Relaxed structures from a DFT study of atomic Cl adsorbed on Mo(321) precovered with 7.2 Cl per nm²

They can include metastable forms and reference structures, such as a clean host or a free molecule. Learned potentials proposed many of the starting structures, and made any amorphous part.

A slab (Cl9Mo66), relaxed in rev-vdW-DF2 with the first 30 atoms held:
75
Lattice="9.9571 0 0 -1.9914 11.1768 0 0 0 22.5" pbc="T T F"
Mo 0 0 6
Mo 7.966 1.863 6
Mo 5.974 3.726 6
Mo 3.983 5.588 6
Mo 1.991 7.451 6
Mo 0 9.314 6
Mo 2.987 0.532 6.841
Mo 0.996 2.395 6.841
Mo 8.961 4.258 6.841
Mo 6.97 6.121 6.841
Mo 4.978 7.983 6.841
Mo 2.987 9.846 6.841
Mo 5.974 1.065 7.683
Mo 3.983 2.927 7.683
Mo 1.991 4.79 7.683
Mo 0 6.653 7.683
Mo 7.966 8.516 7.683
Mo 5.974 10.379 7.683
Mo 8.961 1.597 8.525
Mo 6.97 3.46 8.525
Mo 4.978 5.322 8.525
Mo 2.987 7.185 8.525
Mo 0.996 9.048 8.525
Mo -0.996 10.911 8.525
Mo 3.983 0.266 9.366
Mo 1.991 2.129 9.366
Mo 0 3.992 9.366
Mo 7.966 5.854 9.366
Mo 5.974 7.717 9.366
Mo 3.983 9.58 9.366
Mo 6.989 0.812 10.213
Mo 4.998 2.679 10.229
Mo 3.013 4.526 10.204
Mo 1.011 6.394 10.231
Mo -0.975 8.25 10.202
Mo 6.983 10.125 10.222
Mo 0.042 1.315 11.068
Mo 8.005 3.164 11.073
Mo 6.011 5.035 11.086
Mo 4.027 6.891 11.061
Mo 2.032 8.762 11.066
Mo 0.046 10.611 11.054
Mo 4.989 0.001 11.875
Mo 3.018 1.872 11.867
Mo 1.005 3.725 11.897
Mo -0.98 5.598 11.854
Mo 6.976 7.454 11.904
Mo 4.996 9.329 11.853
Mo 2.003 6.046 12.704
Mo 7.978 9.761 12.698
Mo 7.988 0.438 12.793
Mo 6.015 2.309 12.78
Mo 3.958 4.198 12.819
Mo -0.021 7.903 12.817
Mo 1 1.013 13.459
Mo 8.981 3.07 13.496
Mo 6.99 4.782 13.473
Mo 4.966 6.822 13.507
Mo 2.99 8.465 13.47
Mo 0.991 10.498 13.494
Mo 3.839 1.539 14.301
Mo 7.971 7.168 14.333
Mo 3.988 10.871 14.283
Mo 1.99 3.435 14.358
Mo -0.069 5.276 14.36
Mo 5.885 9.037 14.394
Cl 9.096 1.205 15.106
Cl 5.031 4.993 15.108
Cl 1.084 8.659 15.119
Cl 5.959 1.88 15.508
Cl 1.682 5.162 16.079
Cl 7.656 8.858 16.083
Cl 8.464 5.743 16.317
Cl 2.697 2.107 16.372
Cl 4.58 9.769 16.386

A slab (Cl9Mo66), relaxed in rev-vdW-DF2 with the first 30 atoms held:
75
Lattice="9.9571 0 0 -1.9914 11.1768 0 0 0 22.5" pbc="T T F"
Mo 0 0 6
Mo 7.966 1.863 6
Mo 5.974 3.726 6
Mo 3.983 5.588 6
Mo 1.991 7.451 6
Mo 0 9.314 6
Mo 2.987 0.532 6.841
Mo 0.996 2.395 6.841
Mo 8.961 4.258 6.841
Mo 6.97 6.121 6.841
Mo 4.978 7.983 6.841
Mo 2.987 9.846 6.841
Mo 5.974 1.065 7.683
Mo 3.983 2.927 7.683
Mo 1.991 4.79 7.683
Mo 0 6.653 7.683
Mo 7.966 8.516 7.683
Mo 5.974 10.379 7.683
Mo 8.961 1.597 8.525
Mo 6.97 3.46 8.525
Mo 4.978 5.322 8.525
Mo 2.987 7.185 8.525
Mo 0.996 9.048 8.525
Mo -0.996 10.911 8.525
Mo 3.983 0.266 9.366
Mo 1.991 2.129 9.366
Mo 0 3.992 9.366
Mo 7.966 5.854 9.366
Mo 5.974 7.717 9.366
Mo 3.983 9.58 9.366
Mo 6.985 0.811 10.232
Mo 4.997 2.659 10.199
Mo 3.005 4.535 10.218
Mo 1.019 6.393 10.203
Mo -0.983 8.256 10.231
Mo 6.993 10.118 10.204
Mo 0.035 1.299 11.091
Mo 7.991 3.181 11.057
Mo 6.025 5.029 11.057
Mo 4.025 6.912 11.067
Mo 2.037 8.758 11.056
Mo 0.029 10.635 11.086
Mo 1.017 3.716 11.819
Mo 4.993 0.019 11.856
Mo 2.99 1.857 11.908
Mo -0.973 5.566 11.907
Mo 6.991 7.473 11.862
Mo 4.993 9.314 11.893
Mo 7.971 0.45 12.708
Mo 4.006 4.214 12.684
Mo 0.02 7.895 12.708
Mo 5.953 2.332 12.808
Mo 2.009 6.054 12.784
Mo 7.948 9.753 12.824
Mo 8.946 2.897 13.537
Mo 6.964 4.962 13.497
Mo 4.992 6.628 13.472
Mo 2.994 8.665 13.507
Mo 1.019 10.348 13.46
Mo 0.988 1.14 13.566
Mo 3.998 1.594 14.338
Mo 1.933 3.462 14.263
Mo 0.052 5.256 14.26
Mo 5.981 9.021 14.343
Mo 7.915 7.13 14.404
Mo 3.893 10.874 14.364
Cl 6.933 3.13 15.095
Cl 3.078 6.824 15.123
Cl -0.855 10.365 15.116
Cl 0.192 2.307 15.755
Cl 5.7 10.793 16.031
Cl 3.548 3.347 16.085
Cl -0.41 6.504 16.235
Cl 4.541 0.254 16.353
Cl 6.57 7.724 16.364

A slab (Cl9Mo66), relaxed in rev-vdW-DF2 with the first 30 atoms held:
75
Lattice="9.9571 0 0 -1.9914 11.1768 0 0 0 22.5" pbc="T T F"
Mo 0 0 6
Mo 7.966 1.863 6
Mo 5.974 3.726 6
Mo 3.983 5.588 6
Mo 1.991 7.451 6
Mo 0 9.314 6
Mo 2.987 0.532 6.841
Mo 0.996 2.395 6.841
Mo 8.961 4.258 6.841
Mo 6.97 6.121 6.841
Mo 4.978 7.983 6.841
Mo 2.987 9.846 6.841
Mo 5.974 1.065 7.683
Mo 3.983 2.927 7.683
Mo 1.991 4.79 7.683
Mo 0 6.653 7.683
Mo 7.966 8.516 7.683
Mo 5.974 10.379 7.683
Mo 8.961 1.597 8.525
Mo 6.97 3.46 8.525
Mo 4.978 5.322 8.525
Mo 2.987 7.185 8.525
Mo 0.996 9.048 8.525
Mo -0.996 10.911 8.525
Mo 3.983 0.266 9.366
Mo 1.991 2.129 9.366
Mo 0 3.992 9.366
Mo 7.966 5.854 9.366
Mo 5.974 7.717 9.366
Mo 3.983 9.58 9.366
Mo 6.993 0.8 10.204
Mo 4.993 2.674 10.23
Mo 3.01 4.525 10.204
Mo 1.01 6.399 10.231
Mo -0.972 8.251 10.204
Mo 6.984 10.125 10.23
Mo 0.038 1.315 11.074
Mo 8.011 3.165 11.06
Mo 6.012 5.041 11.074
Mo 4.028 6.89 11.061
Mo 2.03 8.767 11.075
Mo 0.045 10.616 11.061
Mo 3.002 1.875 11.858
Mo 1.007 3.724 11.896
Mo -0.982 5.6 11.857
Mo 6.982 7.45 11.896
Mo 4.994 9.326 11.858
Mo 2.999 11.175 11.896
Mo 5.987 2.319 12.7
Mo 2.004 6.045 12.701
Mo 7.978 9.77 12.701
Mo 7.946 0.458 12.817
Mo 3.962 4.184 12.817
Mo -0.021 7.909 12.817
Mo 1.002 1.024 13.469
Mo 8.96 3.071 13.499
Mo 6.977 4.75 13.468
Mo 4.975 6.798 13.5
Mo 2.994 8.477 13.469
Mo 0.993 10.524 13.501
Mo 1.988 3.443 14.335
Mo 7.963 7.169 14.335
Mo 3.981 10.895 14.335
Mo 3.906 1.552 14.361
Mo -0.077 5.276 14.359
Mo 5.897 9.003 14.361
Cl 9.042 1.219 15.108
Cl 5.056 4.946 15.107
Cl 1.072 8.672 15.107
Cl 5.696 1.461 16.046
Cl 1.712 5.188 16.045
Cl 7.685 8.91 16.048
Cl 2.534 2.074 16.335
Cl 8.504 5.793 16.332
Cl 4.521 9.52 16.334
